Relaxed structures: amorphous SiO2/HfO2 with an oxide layer of 75% Ca and 25% Ge

Each slab has the added oxide between SiO2 below and HfO2 above. Learned potentials melted, quenched and relaxed it. DFT then relaxed only its middle, for up to 12 steps.

A slab (Ca6Ge2Hf24O106Si24), relaxed in r2SCAN:
162
Lattice="10.5 0 0 0 10.5 0 0 0 28" pbc="T T F"
O 4.016 4.548 5.051
O 9.2 5.596 5.122
O 5.059 8.904 5.131
O 1.372 5.433 5.17
O 3.246 7.139 5.23
O 6.581 5.103 5.256
O 7.426 7.683 5.296
O 5.934 2.507 5.414
O 7.062 10.428 5.369
O 8.515 2.015 5.517
O 2.529 9.743 5.509
Si 2.9 5.617 5.638
O 0.161 3.307 5.69
Si 5.436 4.038 5.722
Si 7.759 6.128 5.705
O 0.315 0.647 5.82
Si 0.003 4.905 5.843
Si 3.629 8.592 5.802
Si 6.535 8.962 5.797
Si 7.073 1.446 5.948
Si 9.963 1.967 6.22
Si 1.467 10.311 6.593
O 5.168 4.098 7.337
O 2.956 5.472 7.263
O 7.894 6.068 7.316
O 0.84 8.974 7.312
O 10.377 5.223 7.442
O 3.792 8.636 7.438
O 6.391 8.9 7.436
O 7.075 1.338 7.566
O 2.117 0.875 7.667
O 9.82 1.981 7.84
O 5.305 6.587 7.797
O 4.625 1.343 8.146
Si 4.356 5.309 8.061
Si 5.158 8.145 8.179
Si 9.157 5.873 8.295
Si 0.013 8.783 8.74
Si 3.232 1.024 8.843
Si 6.082 1.617 8.787
O 9.646 7.39 8.758
O 9.577 10.143 9.033
Si 9.797 1.263 9.257
O 6.44 3.072 9.421
O 8.629 4.786 9.41
O 3.851 5.162 9.622
O 2.925 2.277 9.763
O 5.245 8.395 9.785
O 6.175 0.435 9.894
O 3.559 10.311 9.894
O 1.016 8.882 10.006
O 8.663 2.069 10.067
Si 7.867 3.502 10.116
O 0.566 1.353 10.283
O 1.653 6.471 10.306
Si 5.036 9.911 10.436
O 1.3 3.947 10.468
Si 2.442 5.099 10.614
Si 1.724 2.409 10.858
Si 1.55 7.839 11.202
O 7.536 3.862 11.637
Ca 9.98 10.048 11.829
Ca 4.593 6.629 11.883
O 2.957 8.175 11.895
O 8.02 9.149 12.043
O 5.316 9.937 12.025
O 3.043 5.069 12.096
O 2.174 2.154 12.339
O 0.404 7.974 12.319
Si 6.661 9.22 12.821
O 9.256 2.069 13.033
O 6.052 7.734 13.079
Ge 8.283 3.549 13.23
O 9.155 4.901 13.714
O 0.309 0.057 13.806
Ca 5.019 1.221 13.823
Ca 2.179 3.822 13.888
Ca 9.4 7.069 13.902
O 6.761 3.077 14.123
O 6.69 10.222 14.098
O 5.549 5.431 14.197
Ca 1.978 8.829 14.172
Si 10.131 1.423 14.314
O 4.221 3.126 14.663
Ge 5.851 7.092 14.843
O 0.688 2.495 14.911
Si 5.603 3.968 14.911
O 7.516 7.584 15.129
O 4.283 7.867 15.101
O 0.603 7.581 15.178
O 9.004 1.236 15.476
Hf 7.372 0.234 15.966
O 5.552 1.212 16.124
O 5.679 3.948 16.536
O 5.851 6.574 16.73
O 8.869 9.361 16.74
O 2.45 1.254 16.762
O 2.431 3.792 16.774
O 9.636 3.823 16.886
O 2.471 6.471 16.911
O 2.399 9.017 16.854
O 6.086 9.198 16.906
Hf 4.084 2.417 17.041
Hf 0.701 2.647 17.017
O 9.37 6.662 17.043
Hf 0.738 7.535 17.128
Hf 4.068 7.65 17.206
Hf 7.642 7.666 17.245
O 7.553 0.815 18.009
O 0.383 0.945 18.148
Hf 2.294 10.383 18.281
Hf 5.973 4.944 18.398
Hf 2.441 5.043 18.424
Hf 9.331 5.017 18.392
O 4.167 0.968 18.523
Hf 5.806 10.337 18.532
Hf 9.29 10.272 18.481
O 0.685 6.077 18.625
O 4.233 6.151 18.646
O 7.536 6.196 18.641
O 4.206 3.581 18.773
O 4.155 8.935 18.836
O 0.544 8.959 18.757
O 0.811 3.562 18.886
O 7.585 3.723 18.908
O 7.646 8.898 18.968
O 2.393 4.786 20.525
O 5.895 4.787 20.525
O 9.393 4.786 20.524
O 2.392 10.038 20.537
O 5.894 10.037 20.535
O 9.391 10.038 20.54
O 2.393 2.257 20.724
O 5.89 2.258 20.725
O 9.391 2.259 20.726
O 2.393 7.512 20.729
O 5.891 7.511 20.728
O 9.393 7.511 20.73
Hf 0.642 3.372 21.006
Hf 4.142 3.371 21.008
Hf 7.641 3.373 21.007
Hf 0.642 8.626 21.022
Hf 4.143 8.624 21.019
Hf 7.642 8.625 21.02
Hf 2.392 0.789 22.119
Hf 5.891 0.786 22.118
Hf 9.39 0.79 22.12
Hf 2.392 6.034 22.111
Hf 5.891 6.034 22.111
Hf 9.391 6.032 22.111
O 0.642 1.934 22.536
O 4.14 1.932 22.539
O 7.64 1.934 22.537
O 0.642 4.738 22.481
O 4.143 4.737 22.482
O 7.644 4.739 22.481
O 0.642 7.178 22.54
O 4.14 7.178 22.541
O 7.64 7.179 22.54
O 0.643 9.992 22.496
O 4.146 9.99 22.493
O 7.64 9.991 22.496

A slab (Ca6Ge2Hf24O106Si24), relaxed in r2SCAN:
162
Lattice="10.5 0 0 0 10.5 0 0 0 29" pbc="T T F"
O 4.233 2.712 5.343
O 6.726 3.791 5.274
O 1.91 1.123 5.733
O 9.252 4.657 5.77
O 4.84 5.424 5.937
Si 5.255 3.833 5.959
O 0.233 6.815 6.087
O 0.331 9.541 6.109
Si 3.357 1.663 6.26
Si 7.985 3.82 6.301
O 4.16 0.255 6.487
O 8.288 2.269 6.62
O 8.543 8.26 6.562
Si 10.364 5.351 6.725
Si 10.164 8.204 6.722
Si 1.011 0.326 6.834
O 1.026 4.237 6.868
O 6.202 9.382 6.961
O 4.175 7.852 7.093
Si 4.406 6.244 7.303
Si 4.647 9.438 7.34
O 10.489 1.35 7.54
O 2.946 2.609 7.541
O 5.408 3.419 7.555
Si 7.622 9.087 7.615
O 7.623 4.59 7.692
O 3.037 5.492 7.694
Si 8.918 1.454 7.858
Si 2.288 4.052 7.869
O 8.337 10.475 7.952
O 1.908 10.267 8.059
O 9.9 5.67 8.257
O 10.433 8.205 8.336
Si 6.268 4.406 8.545
O 5.475 5.844 8.512
O 4.267 9.809 8.882
O 7.386 8.302 9
O 8.599 2.178 9.256
Si 10.288 6.881 9.263
Si 2.703 10.006 9.449
O 2.136 4.045 9.491
O 6.429 3.903 10.03
O 1.063 6.345 10.065
O 2.437 8.626 10.237
Si 2.268 5.359 10.43
O 2.196 0.667 10.474
O 3.587 6.308 10.534
O 9.298 7.248 10.462
Si 7.746 7.753 10.489
Si 8.942 2.51 10.799
O 7.006 6.332 10.859
O 8.769 4.141 11.072
Si 7.236 4.785 11.148
O 10.427 2.093 11.276
Si 3.395 7.8 11.277
Si 1.143 0.903 11.747
O 4.66 8.599 11.748
O 7.699 8.824 11.651
O 7.801 1.889 11.843
O 2.115 4.78 11.969
O 0.347 10.148 12.292
O 6.536 4.206 12.492
O 2.481 7.35 12.605
O 1.956 1.84 12.798
Ca 6.125 9.801 12.775
Si 7.098 2.776 13.037
Ca 9.468 8.477 13.082
Si 2.526 5.851 13.192
Ca 0.444 3.497 13.26
O 8.781 6.169 13.551
O 4.04 5.396 13.684
O 5.95 1.939 13.801
Ca 3.612 2.567 14.088
O 8.257 3.269 14.119
O 1.385 5.503 14.239
O 7.458 9.386 14.522
Ge 8.259 5.092 14.729
O 1.539 2.803 15.326
O 6.538 5.038 15.293
Ge 4.861 5.663 15.254
Ca 6.913 2.359 15.934
O 4.494 7.263 15.857
Si 8.128 9.472 15.955
O 3.439 1.065 16.13
O 4.064 4.331 16.095
O 9.332 4.678 16.053
O 9.384 8.421 16.072
O 8.48 0.575 16.264
Ca 1.276 4.924 16.261
Si 2 1.789 16.464
O 0.994 0.735 17.166
O 7.392 9.026 17.398
O 2.67 2.738 17.757
O 8.076 2.812 17.798
O 2.812 6.045 17.832
Hf 4.179 7.69 17.833
Hf 9.492 1.173 17.925
O 5.381 2.579 17.86
O 0.104 3.006 17.892
O 0.114 6.198 17.891
O 8.018 6.182 17.898
O 4.898 9.674 17.899
O 5.348 6.005 17.988
Hf 9.222 7.839 18.041
Hf 4.104 0.971 18.179
Hf 4.077 4.392 18.209
Hf 9.192 4.531 18.178
O 9.943 9.71 18.377
O 2.448 8.319 18.811
O 7.796 0.776 19.219
Hf 6.607 9.587 19.287
Hf 6.755 2.623 19.428
Hf 1.439 6.246 19.397
Hf 1.159 9.766 19.403
O 2.579 0.83 19.46
Hf 1.39 2.756 19.454
Hf 6.724 6.184 19.457
O 2.599 4.412 19.668
O 7.825 4.409 19.716
O 7.834 7.99 19.665
O 5.251 7.864 19.75
O 5.344 0.935 19.864
O 0.047 1.137 19.866
O 5.315 4.31 19.872
O 0.068 4.533 19.876
O 0.145 7.863 19.89
O 1.218 2.694 21.528
O 6.468 2.697 21.527
O 1.215 6.185 21.529
O 6.467 6.187 21.529
O 1.214 9.685 21.525
O 6.463 9.69 21.523
O 3.94 2.687 21.727
O 9.189 2.688 21.721
O 3.938 6.185 21.728
O 9.188 6.187 21.725
O 3.935 9.683 21.721
O 9.187 9.689 21.715
Hf 5.049 0.935 22.009
Hf 10.301 0.938 22.007
Hf 5.054 4.437 22.015
Hf 10.304 4.438 22.011
Hf 5.05 7.935 22.011
Hf 10.3 7.937 22.008
Hf 2.465 2.684 23.115
Hf 7.716 2.686 23.111
Hf 2.464 6.182 23.116
Hf 7.716 6.187 23.114
Hf 2.463 9.681 23.112
Hf 7.715 9.687 23.107
O 1.167 0.939 23.481
O 3.608 0.929 23.534
O 6.418 0.941 23.48
O 8.86 0.935 23.532
O 1.171 4.437 23.489
O 3.613 4.433 23.541
O 6.422 4.44 23.49
O 8.863 4.436 23.535
O 1.167 7.934 23.484
O 3.609 7.934 23.539
O 6.419 7.942 23.482
O 8.86 7.94 23.533

A slab (Ca6Ge2Hf24O106Si24), relaxed in r2SCAN:
162
Lattice="10.5 0 0 0 10.5 0 0 0 29" pbc="T T F"
O 2.177 1.953 5.114
O 4.917 3.121 5.376
O 10.025 1.533 5.532
O 7.594 2.522 5.628
O 1.139 9.95 5.634
O 7.888 10.375 5.761
Si 1.027 1.058 5.892
Si 3.613 2.255 5.887
O 4.228 0.771 6.061
Si 8.544 1.323 6.177
Si 6.32 3.353 6.213
O 6.665 4.953 6.22
O 7.317 7.693 6.158
O 0.892 7.412 6.373
O 9.104 5.886 6.494
O 3.289 8.769 6.512
O 0.946 4.78 6.715
Si 1.653 8.799 6.681
Si 7.544 6.204 6.801
Si 7.343 9.203 6.761
Si 0.102 6.146 7.022
Si 4.272 9.977 7.03
O 3.107 3.1 7.187
O 5.803 9.532 7.153
O 1.308 1.248 7.498
O 6.145 2.661 7.691
Si 2.081 4.221 7.722
O 8.712 1.345 7.821
O 8.376 9.32 8.041
O 3.034 5.487 8.078
O 1.35 9.315 8.223
O 3.615 0.023 8.415
O 7.179 6.339 8.379
Si 2.012 0.276 8.609
O 10.498 6.438 8.602
Si 8.544 0.18 8.945
O 5.226 4.895 8.913
Si 5.717 3.345 9.106
O 1.545 3.78 9.204
Si 4.023 6.04 9.216
O 4.418 7.554 9.303
O 7.18 3.76 9.742
Si 7.135 5.435 9.741
O 9.902 0.201 9.799
O 7.356 0.367 10.048
O 4.673 2.559 10.027
O 1.867 0.629 10.161
Si 10.095 6.316 10.158
O 8.692 5.535 10.301
O 3.152 5.638 10.543
Si 1.999 4.516 10.614
O 9.899 7.774 10.788
O 6.163 5.903 10.919
Si 0.462 0.52 10.999
O 0.587 5.291 11.011
Ca 4.23 8.88 11.064
Ca 9.128 3.43 11.377
Si 4.156 2.75 11.61
O 2.647 3.416 11.595
Si 7.424 0.42 11.717
O 0.113 1.82 11.826
O 0.57 9.697 11.974
Si 9.76 8.707 12.12
O 3.891 1.252 12.185
O 7.643 1.923 12.215
O 8.557 9.819 12.166
O 5.99 10.339 12.286
O 5.329 3.401 12.442
Si 5.955 6.439 12.432
O 4.702 7.399 12.584
O 7.323 7.354 12.603
O 8.557 4.706 13.168
Si 4.882 0.588 13.293
O 9.713 7.685 13.396
Ge 8.38 6.397 13.628
O 6.103 5.431 13.697
Hf 6.891 3.387 13.896
O 4.001 9.901 13.924
Ca 0.178 1.355 14.127
O 5.632 1.556 14.364
O 8.559 2.378 14.695
O 0.916 9.719 14.836
O 2.262 1.433 14.906
Ca 4.979 7.35 14.975
Ge 2.619 10.139 15.152
O 7.963 6.645 15.29
O 3.365 5.879 15.363
O 0.692 6.477 15.51
O 2.957 8.352 15.595
Ca 9.835 8.325 15.739
Si 2.236 6.905 15.813
O 0.318 3.466 15.968
O 6.585 3.736 15.977
O 3.884 0.302 16.49
Hf 5.408 1.809 16.488
O 3.889 3.003 16.592
O 7.347 0.998 16.74
O 0.137 1.077 16.729
Hf 9 2.321 16.654
Hf 1.932 2.416 16.744
Hf 7.485 5.55 17.06
Hf 0.307 5.167 17.239
O 5.714 6.591 17.19
Ca 3.878 5.013 17.419
O 9.19 6.72 17.388
O 8.919 4.162 17.501
O 2.06 6.707 17.454
O 1.838 4.107 17.871
O 9.118 9.426 17.859
O 5.618 9.391 18.023
O 2.013 9.455 18.054
Hf 0.302 0.018 18.531
O 5.457 1.472 18.535
Hf 3.817 10.355 18.536
Hf 7.352 10.421 18.513
O 2.074 1.45 18.59
O 9.026 1.461 18.718
Hf 5.591 7.492 19.079
O 7.278 5.888 19.152
Hf 2.087 7.617 19.222
Hf 9.136 7.577 19.193
O 0.267 5.93 19.284
O 3.89 6.037 19.374
O 7.369 8.511 19.517
O 3.848 8.568 19.548
O 0.303 8.607 19.598
O 0.303 3.261 20.235
O 3.83 3.284 20.172
O 7.3 3.26 20.213
O 0.335 0.739 20.443
O 3.808 0.732 20.427
O 7.232 0.697 20.418
Hf 2.071 2.315 20.611
Hf 5.552 2.281 20.622
Hf 9.058 2.302 20.645
O 2.05 6.714 21.045
O 5.552 6.713 21.039
O 9.064 6.71 21.044
Hf 0.322 5.176 21.243
Hf 3.822 5.18 21.242
Hf 7.326 5.178 21.241
O 2.071 4.191 21.74
O 5.572 4.194 21.739
O 9.07 4.187 21.749
O 2.055 9.284 21.721
O 5.56 9.286 21.71
O 9.055 9.28 21.724
Hf 0.301 10.383 22.269
Hf 3.802 10.386 22.259
Hf 7.303 10.385 22.27
O 2.061 1.221 22.424
O 5.559 1.221 22.426
O 9.062 1.217 22.442
Hf 5.558 7.622 22.845
Hf 2.058 7.616 22.85
Hf 9.061 7.613 22.852
O 0.312 6.362 22.989
O 3.811 6.366 22.983
O 7.312 6.368 22.98
O 0.307 8.803 23.57
O 3.813 8.807 23.562
O 7.301 8.806 23.57

A slab (Ca6Ge2Hf24O106Si24), relaxed in r2SCAN:
162
Lattice="10.5 0 0 0 10.5 0 0 0 29" pbc="T T F"
O 7.251 0.693 5.432
O 4.544 0.043 5.516
O 0.292 7.362 5.463
O 9.718 9.804 5.548
O 1.915 9.595 5.587
O 3.735 7.748 5.657
O 5.562 2.706 5.905
O 0.119 4.393 5.88
Si 0.486 8.895 6.032
Si 3.477 9.357 6.038
Si 5.759 1.071 6.069
Si 8.717 0.44 6.164
O 9.642 1.796 6.162
O 4.323 5.068 6.162
Si 0.344 5.976 6.359
Si 3.5 6.407 6.619
Si 5.507 4.121 6.777
O 1.92 6.02 6.837
Si 10.071 3.192 6.874
O 6.832 5.11 6.909
O 9.479 6.137 7.289
O 8.721 3.647 7.639
O 8.28 10.356 7.635
O 5.866 0.78 7.665
O 0.529 8.757 7.666
O 3.595 9.379 7.666
Si 8.234 5.179 7.776
O 4.152 6.838 8.046
O 0.654 3.058 8.091
O 6.113 8.684 8.052
O 5.189 3.599 8.286
Si 6.819 10.139 8.318
Si 4.563 8.34 8.47
O 0.574 0.648 8.662
O 3.018 2.136 8.866
Si 0.458 9.596 9.038
Si 1.409 2.005 9.073
O 7.958 5.826 9.226
Si 4.043 3.35 9.423
O 9.487 9.495 9.741
O 3.168 4.555 9.949
O 6.627 10.35 9.913
O 4.508 8.216 10.091
O 1.47 8.909 10.098
O 5.003 2.778 10.646
O 1.189 2.062 10.696
Si 8.031 6.275 10.762
O 6.471 6.421 11.198
O 8.563 7.741 11.309
Si 9.121 9.249 11.277
Si 5.197 7.472 11.377
O 9.049 5.256 11.482
Si 6.476 10.234 11.51
Ca 2.415 5.688 11.629
Si 1.455 9.084 11.735
O 8.065 10.325 11.934
O 2.345 10.41 11.984
Si 1.834 1.462 12.077
Si 4.794 2.276 12.144
O 5.966 8.789 12.073
O 5.608 0.861 12.244
O 10.419 9.522 12.183
O 4.268 6.722 12.388
O 3.2 2.266 12.455
O 1.749 7.742 12.5
Si 9.497 4.892 13.037
O 0.806 1.664 13.259
O 0.629 5.062 13.333
O 5.356 3.192 13.364
O 8.963 3.41 13.378
Ca 9.22 1.192 13.768
Ca 6.994 7.38 13.784
O 8.657 5.902 14.02
O 7.961 9.235 14.484
Ca 1.284 7.077 14.585
Ca 1.3 3.152 14.781
Si 5.145 3.396 14.964
O 5.596 5.003 15.142
O 10.35 10.136 15.202
Ca 8.108 4.096 15.37
O 3.617 3.269 15.487
O 3.326 6.487 15.729
Ge 9.048 8.991 15.749
O 9.831 2.548 15.784
O 6.305 2.584 15.757
O 2.398 1.154 15.901
O 5.995 7.406 15.921
Si 4.893 6.21 15.959
O 10.069 7.601 16.086
O 2.156 8.751 16.149
Ge 1.369 10.3 16.111
Hf 3.218 2.421 17.389
O 8.267 8.903 17.4
O 0.539 0.422 17.59
O 1.317 3.208 17.56
O 8.123 3.627 17.605
O 4.852 6.103 17.629
O 4.762 1.036 17.724
O 8.142 1.074 17.716
Hf 9.866 2.309 17.704
O 4.85 3.593 17.665
O 1.123 6.036 17.664
Hf 2.84 7.351 17.666
Hf 6.48 2.349 17.932
O 8.176 6.359 17.898
Hf 6.469 7.546 18.033
Hf 10.024 7.41 18.168
O 4.365 8.573 18.231
O 1.442 8.399 18.626
Hf 1.28 4.675 19.183
Hf 8.194 10.24 19.213
Hf 4.758 10.254 19.247
O 3.023 3.575 19.34
O 9.969 3.709 19.288
Hf 4.701 4.799 19.301
Hf 8.213 4.845 19.276
O 6.548 9.044 19.336
Hf 0.972 10.149 19.39
O 6.487 3.706 19.537
O 9.729 8.933 19.504
O 2.855 0.553 19.602
O 2.988 6.186 19.583
O 6.429 1.023 19.708
O 6.352 6.285 19.707
O 9.899 1.007 19.753
O 9.97 6.159 19.766
O 1.171 5.05 21.395
O 4.671 5.048 21.393
O 8.168 5.05 21.396
O 1.173 10.3 21.393
O 4.67 10.297 21.394
O 8.168 10.3 21.391
O 1.171 2.326 21.588
O 4.67 2.324 21.589
O 8.17 2.326 21.588
O 1.17 7.575 21.587
O 4.67 7.572 21.588
O 8.169 7.574 21.588
Hf 2.92 1.209 21.88
Hf 6.42 1.209 21.879
Hf 9.92 1.212 21.875
Hf 2.919 6.459 21.877
Hf 6.419 6.459 21.879
Hf 9.919 6.46 21.88
Hf 1.172 3.795 22.979
Hf 4.671 3.794 22.977
Hf 8.17 3.795 22.979
Hf 1.171 9.045 22.975
Hf 4.67 9.043 22.978
Hf 8.17 9.045 22.975
O 9.919 10.338 23.345
O 2.92 2.645 23.406
O 6.421 2.645 23.405
O 9.92 2.647 23.403
O 2.921 5.086 23.35
O 6.418 5.086 23.351
O 9.92 5.088 23.352
O 2.919 7.894 23.402
O 6.42 7.895 23.404
O 9.92 7.898 23.403
O 2.919 10.336 23.351
O 6.421 10.336 23.35

A slab (Ca6Ge2Hf24O106Si24), relaxed in r2SCAN:
162
Lattice="10.5 0 0 0 10.5 0 0 0 29" pbc="T T F"
O 6.674 5.241 5.379
O 9.338 4.465 5.519
O 5.724 2.921 5.623
O 8.583 6.984 5.608
O 5.652 0.36 5.753
O 3.814 4.537 5.834
O 7.84 9.416 5.847
O 0.932 2.723 5.896
O 0.122 8.522 5.851
Si 8.158 5.497 6.008
O 5.369 8.294 5.999
O 1.144 0.239 6.093
Si 5.435 4.437 6.078
O 3.397 1.702 6.186
O 3.029 6.829 6.215
Si 9.041 8.372 6.265
Si 5.002 1.686 6.369
Si 6.322 9.556 6.413
Si 0.051 3.935 6.473
Si 1.845 1.586 6.596
O 1.177 5.092 6.696
O 2.973 9.179 6.74
Si 1.333 9.261 6.697
Si 2.759 5.348 6.797
Si 4.019 7.942 6.831
O 5.596 4.886 7.64
O 8.157 5.403 7.636
O 5.412 1.902 7.914
O 9.838 3.473 7.868
O 8.956 8.503 7.887
O 6.14 9.698 8.031
O 1.737 1.59 8.216
O 4.577 7.365 8.267
O 0.969 8.95 8.254
O 3.217 5.222 8.379
Si 8.679 4.283 8.686
Si 4.744 5.787 8.693
O 9.903 0.354 8.949
Si 9.995 9.21 8.899
O 7.448 3.324 9.145
Si 6.211 2.264 9.251
Si 0.731 1.257 9.451
Si 5.823 9.923 9.606
O 6.711 0.827 9.871
O 4.274 10.291 9.861
O 9.456 4.883 9.952
O 5.119 2.926 10.227
O 5.23 5.585 10.202
O 0.048 2.481 10.339
O 9.661 8.841 10.391
O 1.713 0.516 10.488
O 6.419 8.783 10.631
Si 10.334 3.977 10.97
Si 3.117 10.392 11.049
Ca 8.557 0.117 11.131
Si 5.209 4.244 11.142
O 1.269 4.631 11.29
O 2.743 8.814 11.339
O 6.602 4.202 11.952
O 3.844 4.261 12.001
O 9.391 4.041 12.316
Si 6.58 8.564 12.308
O 3.63 0.558 12.387
O 8.034 1.884 12.433
Si 2.434 4.955 12.359
O 2.645 6.501 12.645
Si 7.857 3.427 12.661
O 5.129 7.963 12.844
Ge 3.341 8.096 12.779
O 7.073 9.988 12.773
O 7.602 7.48 13.053
O 1.84 4.321 13.771
O 7.681 3.805 14.232
Ca 8.18 0.621 14.4
O 3.03 8.658 14.389
Ca 3.909 0.47 14.526
Si 8.509 7.616 14.455
Ca 9.997 4.37 14.57
O 9.739 6.561 14.64
O 9.167 9.085 14.643
O 10.478 2.088 14.824
O 4.465 4.796 14.758
Ge 2.811 4.48 15.237
Ca 5.226 7.755 15.307
O 5.479 2.048 15.422
O 5.838 9.869 15.428
Hf 6.057 3.833 15.533
Ca 0.749 8.297 15.477
O 7.466 7.152 15.71
Si 0.943 1.691 16.02
O 2.313 2.895 16.04
O 1.785 0.3 16.121
O 2.328 5.883 16.121
O 7.819 1.542 16.698
O 7.553 4.476 16.766
Hf 6.184 0.411 16.975
O 10.474 1.815 17.368
O 4.886 4.227 17.367
Hf 8.416 6.362 17.405
O 9.736 7.838 17.373
O 4.305 0.918 17.469
O 9.863 4.754 17.49
O 4.408 7.866 17.459
O 1.868 8.236 17.57
Hf 8.623 3.02 17.766
Hf 3.448 2.782 18.02
Hf 2.926 6.474 18.005
Hf 2.897 9.986 18.108
O 6.677 9.468 18.24
O 2.192 4.375 18.401
O 2.167 1.435 18.708
O 6.827 6.421 18.676
O 7.233 3.251 19.118
Hf 5.586 8.13 19.119
Hf 0.207 8.178 19.098
Hf 5.809 4.588 19.212
Hf 0.419 4.827 19.246
Hf 0.277 0.966 19.283
O 1.5 6.569 19.401
O 1.447 9.787 19.451
O 9.868 2.919 19.576
O 4.334 6.282 19.562
O 9.492 6.374 19.581
O 4.153 9.549 19.585
O 9.514 9.917 19.594
O 4.391 3.109 19.676
O 0.251 1.138 21.303
O 5.499 1.13 21.298
O 0.245 4.647 21.3
O 5.493 4.633 21.293
O 5.501 8.128 21.301
O 0.253 8.152 21.31
O 2.97 1.136 21.495
O 8.22 1.137 21.499
O 2.964 4.636 21.486
O 8.217 4.642 21.493
O 2.971 8.139 21.498
O 8.223 8.141 21.505
Hf 4.08 2.887 21.775
Hf 9.33 2.891 21.78
Hf 4.084 6.385 21.776
Hf 9.335 6.391 21.789
Hf 4.086 9.887 21.782
Hf 9.339 9.891 21.794
Hf 1.497 1.14 22.888
Hf 6.746 1.134 22.886
Hf 1.496 4.64 22.883
Hf 6.742 4.635 22.881
Hf 1.502 8.141 22.893
Hf 6.747 8.134 22.89
O 0.196 2.898 23.254
O 2.64 2.89 23.305
O 5.445 2.886 23.252
O 7.887 2.888 23.305
O 0.204 6.395 23.263
O 2.646 6.385 23.304
O 5.449 6.379 23.255
O 7.892 6.384 23.314
O 0.202 9.899 23.274
O 2.646 9.891 23.31
O 5.45 9.883 23.259
O 7.892 9.888 23.316

A slab (Ca6Ge2Hf24O106Si24), relaxed in r2SCAN:
162
Lattice="10.5 0 0 0 10.5 0 0 0 29" pbc="T T F"
O 9.456 5.36 5.415
O 6.75 5.894 5.437
O 4.896 7.964 5.411
O 4.37 0.25 5.712
O 0.571 7.324 5.711
O 1.628 4.806 5.798
O 2.514 9.02 5.813
O 4.18 5.397 5.869
Si 5.356 6.507 6.03
Si 4.083 9.208 6.135
O 6.089 2.103 6.178
O 3.513 2.834 6.156
Si 8.049 5.33 6.242
Si 0.357 5.767 6.151
O 0.042 10.028 6.165
Si 1.043 8.726 6.372
Si 4.574 1.642 6.529
Si 3.06 4.377 6.47
O 7.927 3.803 6.75
O 8.487 1.21 6.947
Si 7.349 2.369 7.159
Si 9.803 0.37 7.369
O 8.207 6.273 7.562
O 5.62 6.753 7.613
O 4.476 9.098 7.716
O 0.142 5.611 7.771
O 1.114 8.47 7.964
O 4.504 1.344 8.134
O 0.369 1.413 8.074
O 2.906 4.525 8.093
O 9.441 9.755 8.498
Si 4.758 7.742 8.55
O 6.78 2.412 8.695
Si 9.351 6.058 8.676
O 3.315 7.041 8.716
Si 0.017 8.71 9.122
Si 2.946 5.598 9.316
Si 5.461 1.717 9.373
O 9.608 7.433 9.452
Si 0.729 1.8 9.622
O 0.784 3.349 9.926
O 9.37 4.986 9.888
O 5.404 7.867 10.025
O 1.536 5.754 10.095
O 5.972 0.466 10.271
O 2.122 1.25 10.268
O 4.14 5.2 10.309
O 4.727 2.702 10.407
O 0.621 9.236 10.489
O 10.067 1.162 10.574
Si 0.362 4.75 10.569
O 6.58 4.425 11.063
Si 4.924 4.108 11.212
Si 10.378 10.31 11.477
Si 5.141 7.75 11.651
O 3.844 0.06 11.789
Si 5.479 0.155 11.835
Si 2.495 0.917 11.815
Ca 7.973 1.922 11.842
O 8.977 9.962 12.069
O 0.271 4.854 12.174
O 3.686 7.666 12.216
O 5.942 9.115 12.183
Si 7.094 5.318 12.33
O 8.531 6.114 12.311
O 1.226 0.018 12.436
O 6.158 6.662 12.376
O 4.521 4.181 12.72
O 6.156 1.169 12.816
O 2.599 2.098 12.935
Si 9.988 5.932 13.129
Ca 8.066 8.298 13.052
O 9.6 2.31 13.158
O 0.077 7.411 13.175
Ca 2.069 8.38 13.432
O 7.237 4.265 13.537
Ge 2.458 1.551 14.602
Si 9.776 1.734 14.595
O 9.649 5.407 14.624
O 8.965 0.284 14.733
O 3.278 10.496 14.697
Ca 4.958 4.191 14.831
O 0.802 1.353 15.069
O 6.559 9.243 15.205
Hf 8.028 4.407 15.411
O 3.132 7.971 15.644
O 6.559 5.654 15.681
O 9.067 8.195 15.678
Hf 4.593 9.395 15.718
O 3.229 2.551 15.827
O 9.248 2.687 15.808
Ge 8.165 9.69 15.779
O 6.552 2.861 15.904
Hf 9.984 7.094 17.139
O 4.77 0.395 17.245
O 7.946 0.088 17.306
O 8.705 5.423 17.291
O 4.33 5.727 17.443
O 1.282 5.921 17.372
O 4.848 8.376 17.427
Hf 6.529 1.804 17.496
Ca 6.57 6.855 17.518
Hf 2.944 7.253 17.542
O 1.531 0.798 17.656
Ca 9.953 1.746 17.704
O 0.938 8.428 17.739
Hf 3.223 1.862 17.79
O 5.045 2.83 18.347
O 8.714 8.021 18.291
O 7.904 2.781 18.455
O 2.701 3.499 18.756
O 10.302 3.473 18.992
Hf 1.404 9.889 19.049
Hf 8.511 4.535 19.105
Hf 4.58 4.656 19.058
Hf 1.214 4.839 19.102
O 3.049 8.608 19.126
Hf 4.851 9.634 19.113
Hf 8.067 9.62 19.217
O 6.525 5.392 19.391
O 6.433 8.478 19.442
O 9.979 0.145 19.487
O 6.481 0.554 19.497
O 3.189 0.629 19.562
O 2.987 5.931 19.621
O 10.034 5.977 19.601
O 1.275 4.656 21.231
O 4.782 4.656 21.233
O 8.276 4.653 21.234
O 1.275 9.905 21.23
O 4.785 9.905 21.232
O 8.276 9.904 21.235
O 1.275 1.929 21.423
O 4.777 1.931 21.425
O 8.274 1.929 21.431
O 1.277 7.18 21.422
O 4.779 7.18 21.426
O 8.277 7.179 21.428
Hf 3.027 0.816 21.714
Hf 6.526 0.813 21.72
Hf 10.025 0.814 21.717
Hf 3.028 6.066 21.714
Hf 6.528 6.064 21.718
Hf 10.026 6.065 21.716
Hf 1.276 3.4 22.812
Hf 4.777 3.4 22.815
Hf 8.276 3.399 22.818
Hf 1.279 8.65 22.813
Hf 4.78 8.65 22.815
Hf 8.279 8.649 22.817
O 6.524 2.249 23.245
O 3.025 2.252 23.238
O 10.027 2.252 23.242
O 3.026 4.692 23.184
O 6.526 4.69 23.191
O 10.025 4.692 23.189
O 3.028 7.502 23.24
O 6.528 7.499 23.244
O 10.03 7.502 23.24
O 3.028 9.943 23.183
O 6.527 9.94 23.193
O 10.027 9.942 23.19
